Relaxed structures: amorphous Si83B17 oxynitride with 26% N

A learned potential made each cell by melting and quenching, and DFT then relaxed it at 0 K.

A cell of the glass, with its volume free (B6N16O45Si30), relaxed in r2SCAN+rVV10:
97
Lattice="10.7586 0 0 0 10.7586 0 0 0 10.7586" pbc="T T T"
O 5.598 0.214 0.059
Si 8.31 1.51 0.145
N 9.555 2.627 0.072
N 1.604 1.657 0.29
O 9.048 0.101 0.475
N 0.209 4.349 0.6
Si 3.361 4.448 0.563
O 4.888 4.982 0.622
O 2.416 5.751 0.821
Si 0.808 5.937 0.751
B 9.641 3.808 0.895
Si 4.356 10.372 0.924
Si 6.724 8.327 1.133
O 7.321 2.022 1.331
O 6.753 6.692 1.379
N 5.156 8.902 1.599
O 3.034 3.324 1.709
Si 2.532 1.73 1.766
O 8.72 4.194 1.834
Si 5.681 5.566 1.888
O 0.227 6.878 1.949
N 3.66 0.576 2.034
O 7.803 8.85 2.301
Si 7.54 3.195 2.427
N 6.186 4.215 2.805
O 4.605 6.434 2.795
O 1.322 1.395 2.878
Si 4.781 8.033 2.979
O 0.484 9.338 3.208
Si 0.101 7.718 3.313
Si 1.045 0.047 3.74
O 8.009 2.421 3.789
Si 7.959 8.383 3.856
O 3.637 8.612 3.912
O 5.275 2.307 3.958
B 5.427 3.697 3.953
N 9.255 7.233 4.001
O 6.191 7.979 4.112
O 1.29 7.153 4.252
O 10.581 0.591 4.657
O 8.125 4.712 4.802
O 10.726 5.054 4.805
N 2.493 10.755 4.804
O 2.656 4.994 5.024
Si 9.29 5.804 5.047
O 8.298 9.493 4.987
N 5.05 4.459 5.149
B 3.964 5.363 5.229
Si 1.307 5.855 5.226
Si 8.069 3.137 5.26
Si 3.327 9.305 5.344
Si 5.572 1.689 5.431
O 6.239 0.243 5.602
O 4.227 6.651 5.667
Si 5.512 7.623 5.725
Si 2.57 1.237 5.884
O 9.476 2.729 5.947
Si 10.364 1.399 6.024
O 4.06 1.647 6.186
N 6.674 2.725 6.185
O 2.136 8.717 6.198
O 6.89 7.184 6.33
N 4.816 9.07 6.295
Si 8.929 9.635 6.513
O 9.126 6.111 6.626
O 10.214 8.624 6.586
N 1.204 1.79 6.653
O 1.11 6.444 6.725
Si 5.753 4.082 6.786
O 9.53 0.339 6.926
Si 0.931 8.035 6.986
Si 6.041 10.116 6.982
Si 7.685 6.178 7.417
N 7.546 9.453 7.583
O 4.37 3.784 7.677
N 6.736 4.931 7.74
O 5.432 0.257 8.169
B 1.238 1.748 8.152
O 1.253 8.425 8.493
O 1.777 0.604 8.67
O 8.028 7.035 8.743
O 0.651 2.754 8.836
B 4.209 3.416 8.978
Si 7.953 8.594 9.073
Si 5.848 1.09 9.505
O 7.445 1.393 9.531
O 4.959 2.428 9.553
N 9.485 9.036 9.607
O 3.208 3.974 9.763
Si 0.304 8.385 9.78
O 0.386 6.853 10.245
Si 1.834 0.129 10.286
O 6.983 8.751 10.37
Si 0.467 2.815 10.48
O 3.226 10.069 10.48
B 9.89 10.031 10.575
N 0.586 9.81 10.737

A cell of the glass, with its volume free (B7N17O47Si31), relaxed in r2SCAN+rVV10:
102
Lattice="11.232 0 0 0 11.232 0 0 0 11.232" pbc="T T T"
N 7.951 0.732 0.142
O 5.429 1.81 0.182
Si 4.772 6.253 0.324
Si 2.359 10.259 0.326
Si 7.438 10.325 0.332
O 5.076 7.811 0.388
Si 3.838 1.916 0.469
Si 5.226 9.387 0.5
B 0.846 5.494 0.648
O 0.919 6.864 0.623
Si 6.775 4.995 0.726
N 7.537 3.46 0.793
Si 6.914 1.897 0.867
Si 9.01 4.322 1.042
O 8.214 5.762 1.012
O 3.776 9.852 1.027
N 6.462 9.813 1.637
O 1.27 10.08 1.587
O 0.729 4.804 1.793
N 5.488 5.451 1.796
O 3.737 2.187 2.062
O 6.772 1.519 2.424
O 9.8 4.122 2.432
B 11.051 4.599 2.777
Si 1.51 10.338 3.14
Si 6.012 10.156 3.222
O 4.738 11.211 3.247
O 2.191 0.533 3.321
Si 3.667 1.216 3.341
Si 5.554 5.176 3.539
Si 7.333 1.17 3.886
O 5.514 8.791 3.934
O 7.361 10.776 3.942
O 4.154 4.461 3.958
O 0.181 4.849 4.041
O 6.746 4.172 4.087
O 8.539 2.168 4.276
N 1.161 9.397 4.379
O 5.776 6.51 4.483
N 3.781 2.133 4.787
B 3.743 3.596 4.941
B 5.815 7.813 4.862
O 6.275 1.566 5.011
Si 7.908 3.495 5.06
O 9.034 4.619 5.191
Si 10.627 4.838 5.463
Si 4.9 1.339 5.807
O 4.726 10.967 5.838
Si 1.796 9.688 5.877
O 11.209 3.476 6.138
O 3.352 4.094 6.15
N 6.037 8.311 6.245
N 3.288 8.851 6.222
N 10.815 6.263 6.297
B 9.743 6.961 6.444
O 1.713 11.214 6.396
O 8.659 7.666 6.515
O 7.562 3.016 6.594
Si 4.804 9.51 6.559
B 2.492 7.817 6.831
O 2.709 6.525 6.906
O 1.238 8.556 7.124
O 5.135 2.067 7.229
B 11.082 2.935 7.362
Si 3.368 5.129 7.37
Si 7.28 7.887 7.406
O 11.079 1.553 7.479
Si 1.072 0.545 7.777
Si 6.638 2.397 7.809
O 4.838 5.443 7.944
O 5.038 9.988 8.095
O 7.11 6.463 8.223
N 7.634 9.23 8.431
O 10.949 3.753 8.458
N 7.049 0.887 8.633
O 2.161 1.452 8.576
O 2.527 4.52 8.587
O 0.719 10.482 8.647
O 6.612 3.707 8.784
Si 6.392 10.442 8.847
Si 6.16 5.275 8.865
Si 0.794 8.834 8.94
O 1.254 7.2 9.148
O 10.373 8.577 9.085
O 9.412 11.017 9.311
Si 9.063 9.432 9.435
O 9.12 2.392 9.534
Si 8.418 0.986 9.711
Si 10.498 3.168 9.897
Si 1.967 1.826 10.141
Si 2.609 4.625 10.195
O 0.393 2.123 10.447
N 1.92 9.066 10.419
N 6.064 10.166 10.483
N 5.93 5.474 10.55
Si 1.917 7.34 10.63
N 3.072 3.067 10.695
O 1.081 4.807 10.701
N 3.245 6.129 10.813
O 9.991 4.213 11.014
O 8.598 9.307 11.02
N 2.69 0.666 11.167

A cell of the glass, with its volume free (B6N16O45Si30), relaxed in r2SCAN+rVV10:
97
Lattice="10.9483 0 0 0 10.9483 0 0 0 10.9483" pbc="T T T"
O 4.538 8.941 0.004
N 10.175 4.448 0.575
O 10.493 7.594 0.573
O 8.292 5.929 1.036
O 6.191 0.657 1.052
O 6.717 8.053 1.065
Si 0.843 8.473 1.055
O 4.829 3.614 1.353
B 9.238 5 1.425
O 0.292 9.925 1.471
Si 10.198 0.211 1.613
Si 7.309 6.836 1.915
O 8.187 2.097 1.975
N 1.881 3.907 2.146
Si 7.297 0.746 2.244
Si 3.489 3.321 2.288
N 8.552 10.491 2.278
O 6.088 5.876 2.413
O 1.476 7.846 2.383
O 2.944 1.768 2.598
Si 5.579 4.369 2.669
N 10.939 1.288 2.802
Si 1.38 2.328 2.792
N 9.099 4.573 2.819
O 8.148 7.659 3.067
Si 8.252 3.184 3.184
O 6.702 3.519 3.414
Si 8.19 9.223 3.535
O 4.232 4.104 3.563
Si 1.326 4.677 3.616
N 0.052 5.874 3.614
O 6.536 0.814 3.702
Si 1.181 7.122 3.792
B 9.713 5.313 3.866
N 2.413 5.959 4.136
N 0.863 3.117 4.297
Si 10.539 1.969 4.437
O 8.991 2.483 4.448
O 9.46 9.489 4.533
N 6.693 9.346 4.613
O 5.056 7.001 4.756
O 1.047 8.283 4.927
O 9.192 5.265 5.132
Si 6.588 0.056 5.162
Si 3.663 6.241 5.226
Si 6.164 7.949 5.527
N 10.579 0.866 5.794
O 6.624 4.662 5.81
O 7.519 7.104 5.833
Si 9.443 10.517 5.787
O 8.012 0.299 5.896
O 3.98 4.881 6.058
Si 7.934 5.562 6.067
Si 1.993 8.549 6.213
O 2.535 10.092 6.224
O 5.554 0.597 6.306
O 3.07 7.372 6.267
Si 5.359 4.52 6.817
O 5.53 8.227 7.025
O 9.7 9.682 7.134
O 0.232 3.006 7.298
Si 10.776 1.406 7.421
O 5.462 3.037 7.405
O 10.132 7.076 7.376
Si 5.054 1.498 7.603
O 8.381 5.21 7.598
O 1.175 8.575 7.614
Si 2.432 10.855 7.665
N 3.391 1.316 7.839
Si 10.539 8.56 7.892
O 5.459 5.669 7.954
N 0.925 0.46 8.323
Si 5.198 7.223 8.294
Si 9.584 5.924 8.369
O 9.538 1.44 8.52
B 0.378 3.553 8.536
N 10.775 4.821 8.959
O 3.718 7.437 8.967
N 3.21 10.067 8.994
N 5.366 1.084 9.363
Si 3.686 0.703 9.487
O 6.263 7.54 9.469
O 10.294 8.752 9.481
O 0.894 2.838 9.592
O 9.171 6.698 9.735
Si 0.949 1.221 9.926
B 9.319 1.182 9.875
Si 3.279 8.682 9.935
O 6.91 9.921 10.162
O 8.019 1.292 10.256
B 10.553 4.637 10.325
B 9.953 7.682 10.28
Si 6.607 0.548 10.411
O 2.482 1.106 10.569
Si 6.104 8.616 10.653
N 10.397 0.884 10.843
O 1.951 8.424 10.825

A cell of the glass, with its volume free (B6N16O45Si30), relaxed in r2SCAN+rVV10:
97
Lattice="10.5656 0 0 0 10.5656 0 0 0 10.5656" pbc="T T T"
N 2.077 7.73 0.006
Si 1.388 3.813 0.063
O 2.385 2.456 0.244
Si 3.624 8.373 0.225
O 10.164 6.74 0.287
N 6.262 3.568 0.371
O 7.307 7.921 0.562
O 7.682 1.436 0.737
O 4.521 1.465 0.884
O 3.581 9.85 0.908
Si 8.785 0.309 1.04
B 4.648 0.115 1.149
N 4.71 7.283 1.06
Si 0.764 7.618 1.059
Si 4.889 2.999 1.28
O 4.012 4.409 1.443
Si 7.217 2.753 1.524
Si 6.053 8.233 1.533
O 0.352 9.143 1.514
N 5.835 9.981 1.565
N 10.093 1.191 1.736
N 0.743 3.927 1.658
Si 4.666 5.825 2.038
N 8.485 3.635 2.211
Si 10.029 2.857 2.259
O 8.381 9.975 2.317
O 1.32 6.975 2.442
Si 0.494 10.472 2.448
O 6.231 5.507 2.461
O 1.978 0.487 2.614
N 5.916 2.646 2.689
Si 6.888 9.936 2.931
Si 7.67 4.918 3.071
N 6.544 8.266 3.172
Si 1.41 3.783 3.282
O 3.755 6.248 3.314
O 8.516 6.301 3.349
O 2.739 2.861 3.46
O 4.286 0.786 3.711
Si 2.205 6.536 3.717
Si 2.759 1.258 3.774
O 0.101 2.916 3.786
O 0.112 10.02 3.94
Si 5.637 1.625 4.044
O 6.799 0.485 4.079
Si 7.693 7.494 4.125
O 1.584 5.11 4.168
O 7.383 4.284 4.543
O 8.5 8.749 4.708
O 2.133 7.588 4.934
O 2.175 0.979 5.231
Si 9.742 9.645 5.174
N 6.937 6.76 5.48
O 5.487 2.108 5.583
O 9.223 0.495 5.775
Si 7.009 5.101 5.877
O 10.558 8.61 6.123
B 6.05 7.555 6.172
Si 1.552 8.192 6.323
O 5.554 4.772 6.448
B 1.988 0.489 6.475
O 2.209 9.688 6.709
N 5.227 8.31 6.777
O 8.07 4.788 7.024
Si 8.935 1.453 7.064
Si 5.731 1.653 7.141
N 9.724 2.995 7.17
O 7.349 1.596 7.338
O 1.548 4.175 7.349
O 1.558 1.414 7.416
O 5.007 0.283 7.59
B 9.197 4.299 7.583
N 1.85 7.072 7.656
Si 0.754 2.815 7.824
Si 5.103 4.439 7.963
O 5.073 2.821 8.069
Si 5.102 9.285 8.121
O 9.714 0.602 8.191
O 3.746 5.219 8.192
Si 2.16 5.43 8.193
O 9.782 5.125 8.567
O 0.645 9.008 8.758
O 8.526 7.472 8.944
Si 2.084 8.232 8.934
O 6.139 5.085 9.022
O 6.496 9.263 9.029
N 3.763 8.752 9.088
Si 10.402 10.27 9.32
N 0.545 2.775 9.52
Si 9.133 6.151 9.698
O 1.818 5.139 9.803
Si 7.81 8.683 9.781
O 1.081 0.439 10.118
B 1.391 1.75 10.132
B 6.794 4.622 10.124
N 9.006 9.863 10.248
O 8.011 5.215 10.434
